Relaxed surfaces of InTeBeAs (R3m)

Miller indices refer to the conventional cell with roughly a = 4.1 Å, c = 20.4 Å. A slab's termination, or an adsorbate's site, needn't be the most stable one. Unless it was free, the lattice is the bulk crystal's, which may come from another functional.

A (11-20) slab (7 As, 7 Be, 7 In and 7 Te atoms), relaxed in r2SCAN+rVV10:
28
Lattice="7.1735 0 0 -2.4258 6.8059 0 0 0 26.8546" pbc="T T F"
As 4.699 4.071 6.777
Te 2.618 0.964 7.236
In -2.299 6.496 7.567
Be 2.841 3.342 7.717
In 5.834 3.455 9.069
Be 3.687 0.113 9.29
As 5.774 0.869 9.251
Te 1.365 4.4 9.333
As 4.645 4.246 11.28
In 7.078 0.032 11.35
Te 2.586 0.989 11.379
Be 2.537 3.518 11.381
Be 3.716 0.117 13.427
As 5.802 0.87 13.427
In 5.885 3.457 13.427
Te 1.404 4.399 13.427
In 7.078 0.032 15.504
Te 2.586 0.989 15.476
Be 2.537 3.518 15.473
As 4.645 4.246 15.574
Te 1.365 4.4 17.521
Be 3.687 0.113 17.564
As 5.774 0.869 17.603
In 5.834 3.455 17.785
Be 2.841 3.342 19.138
In -2.299 6.496 19.288
Te 2.618 0.964 19.619
As 4.699 4.071 20.077

A (01-18) slab (7 As, 7 Be, 7 In and 7 Te atoms), relaxed in r2SCAN+rVV10 with the first 12 atoms held:
28
Lattice="4.1715 0 0 0 11.7672 0 0 0 27.103" pbc="T T F"
As 0 1.289 11.319
In 2.086 2.803 11.381
Te 0 7.394 11.635
Be 2.086 8.825 11.577
As 2.086 10.099 13.394
In 0 11.613 13.456
Te 2.086 4.436 13.709
Be 0 5.867 13.652
As 0 7.141 15.468
In 2.086 8.655 15.53
Be 2.086 2.909 15.726
Te 0 1.479 15.784
As 0 7.157 6.881
Te 0 1.317 7.418
In 2.086 8.421 7.664
Be 2.086 2.469 7.943
As 2.086 4.259 9.195
In 0 5.799 9.186
Be 0 0.03 9.492
Te 2.086 10.381 9.64
As 2.086 4.141 17.598
In 0 5.671 17.624
Te 2.086 10.399 17.761
Be 0 0.043 17.914
Be 2.086 8.52 19.215
In 2.086 2.23 19.362
Te 0 7.462 19.863
As 0 0.884 19.987

A (01-15) slab (12 As, 12 Be, 12 In and 12 Te atoms), relaxed in r2SCAN+rVV10 with the first 16 atoms held:
48
Lattice="8.3431 0 0 2.0858 9.0506 0 0 0 29.3019" pbc="T T F"
Be 4.172 2.904 12.564
Be 8.343 2.904 12.564
Te 2.086 1.524 12.948
Te 6.257 1.524 12.948
In 2.086 6.048 13.754
In 6.257 6.048 13.754
As 4.172 4.56 14.04
As 8.343 4.56 14.04
Be 2.086 0.5 15.262
Be 6.257 0.5 15.262
Te 2.086 8.172 15.646
Te 6.257 8.172 15.646
In 4.172 3.645 16.451
In 8.343 3.645 16.451
As 2.086 2.156 16.737
As 6.257 2.156 16.737
Te 2.083 6.048 7.522
Te 6.262 6.056 7.532
Be 4.177 7.29 7.775
Be 8.338 7.293 7.774
In 8.341 2.125 8.039
As 1.947 0.322 8.476
As 6.406 0.315 8.496
In 4.177 1.507 8.771
Be 2.057 5.274 9.852
Be 6.286 5.301 9.87
Te 4.174 3.896 10.269
Te 8.337 3.93 10.307
In 4.14 8.497 11.019
In 8.376 8.476 11.034
As 2.098 6.948 11.319
As 6.248 6.997 11.317
Be 2.086 7.148 17.93
Be 6.256 7.15 17.93
Te 4.171 5.793 18.299
Te 8.342 5.794 18.297
In 2.085 1.326 19.234
In 6.258 1.325 19.234
As 2.086 8.807 19.416
As 6.257 8.808 19.417
Be 4.171 4.758 20.683
Be 8.342 4.754 20.684
Te 2.085 3.41 21.047
Te 6.256 3.409 21.047
In 2.092 7.334 21.54
In 6.249 7.335 21.541
As 4.171 6.134 22.485
As 8.343 6.144 22.472

A (11-23) slab (14 As, 14 Be, 14 In and 14 Te atoms), relaxed in r2SCAN+rVV10 with the first 22 atoms held:
56
Lattice="7.2253 0 0 -2.4084 14.1435 0 0 0 28.2909" pbc="T T F"
Te 6.021 5.631 11.995
Te 4.817 12.702 11.995
Be 1.204 4.891 12.223
Be 0 11.962 12.223
As 1.204 2.771 12.877
As 0 9.843 12.877
In 3.613 1.891 13.149
In 2.408 8.963 13.149
Te 2.408 6.246 13.988
Te 1.204 13.317 13.988
Be 4.817 5.506 14.216
Be 3.613 12.578 14.216
As 4.817 3.386 14.87
As 3.613 10.458 14.87
In 0 2.507 15.142
In -1.204 9.578 15.142
Te 6.021 6.861 15.981
Te 4.817 13.933 15.981
Be 1.204 6.121 16.209
Be 0 13.193 16.209
As 1.204 4.001 16.863
As 0 11.073 16.863
In 6.369 0.145 7.955
Te 5.968 4.396 8.055
Te 4.739 11.523 8.074
As -0.299 8.531 8.518
As 1.279 1.571 8.628
Be 0.811 3.727 8.794
Be -0.329 10.709 8.846
In 3.74 0.675 9.005
In 1.946 7.827 9.487
Te 2.436 5.061 10.052
Te 1.203 12.118 10.084
Be 4.935 4.264 10.178
Be 3.602 11.339 10.238
As 4.836 2.147 10.888
As 3.634 9.208 10.866
In -1.139 8.318 11.018
In 0.093 1.293 11.058
In 2.419 10.241 17.118
In 3.68 3.272 17.217
Te 2.589 7.527 17.805
Te 3.636 0.402 17.936
Be 4.926 6.705 18.22
Be 3.709 13.834 18.174
As 3.887 11.642 18.806
As 4.56 4.714 19.195
In 0.239 3.825 19.323
In -0.903 10.582 19.287
Be 1.329 6.784 19.678
Be -0.358 14.036 19.743
Te -0.065 1.009 19.956
Te -0.901 7.826 20.001
In 2.05 12.013 20.464
As 2.333 5.042 20.64
As -0.276 12.37 21.229
